Relaxed point defects in Ag2CuSbTe4 (I-42m)

Each is one defect in a periodic cell, named by the atoms that it adds and removes. Nearby atoms may have rearranged, and its site needn't be the most stable one. Unless it was free, the lattice is the bulk crystal's, which may come from another functional.

One interstitial Ne atom (Ag16Cu8NeSb8Te32), relaxed in r2SCAN+rVV10 with the lattice free:
65
Lattice="-12.4098 0.011 0.0041 0.011 -12.4098 0.0041 -0.0041 -0.0041 12.8335" pbc="T T T"
Cu -6.144 -12.393 0.06
Cu -12.377 -6.205 0.052
Te -10.925 -10.968 1.541
Te -7.688 -7.613 1.496
Te -4.73 -4.765 1.536
Te -1.376 -1.527 1.492
Te -4.674 -10.923 1.561
Te -1.419 -7.668 1.583
Te -10.911 -4.739 1.563
Te -7.616 -1.444 1.579
Ag -6.244 -9.194 3.133
Ag -2.956 -0.083 3.129
Ag -9.27 -12.391 3.2
Ag -12.353 -9.314 3.194
Ag -9.282 -6.189 3.222
Ag -3.076 -6.192 3.19
Ag -12.361 -3.11 3.222
Ag -6.153 -3.109 3.196
Ne -4.639 -10.888 4.713
Te -7.837 -10.741 4.841
Te -10.715 -7.862 4.842
Te -7.809 -4.553 4.845
Te -1.624 -4.554 4.838
Te -4.503 -1.676 4.837
Te -10.725 -1.637 4.845
Te -1.536 -10.798 4.867
Te -4.549 -7.785 4.867
Cu -9.277 -9.314 6.384
Cu -3.034 -9.283 6.402
Sb -12.389 -6.217 6.425
Cu -9.298 -3.126 6.371
Cu -3.076 -3.116 6.38
Sb -6.181 -6.178 6.49
Sb -6.249 -0.077 6.478
Sb -12.35 -0.009 6.49
Te -10.655 -10.699 8.016
Te -4.497 -10.746 7.97
Te -7.879 -7.909 7.994
Te -1.644 -7.893 7.999
Te -10.713 -4.541 7.964
Te -4.461 -4.494 8.012
Te -7.912 -1.74 8.016
Te -1.671 -1.718 7.99
Ag -9.257 -12.399 9.642
Ag -12.374 -9.312 9.631
Ag -6.174 -9.33 9.598
Ag -9.296 -6.216 9.613
Ag -3.074 -6.213 9.627
Ag -12.388 -3.124 9.613
Ag -6.161 -3.096 9.638
Ag -3.092 -0.013 9.593
Te -1.385 -11.02 11.235
Te -4.771 -7.634 11.235
Te -7.604 -4.791 11.231
Te -10.963 -1.432 11.231
Te -7.549 -11.015 11.266
Te -10.99 -7.603 11.261
Te -1.365 -4.829 11.257
Te -4.777 -1.388 11.262
Sb -3.089 -3.133 12.748
Sb -9.294 -9.327 12.752
Sb -3.058 -9.307 12.77
Cu -6.178 -6.202 12.812
Sb -9.265 -3.093 12.793
Cu -12.374 -0.006 12.812
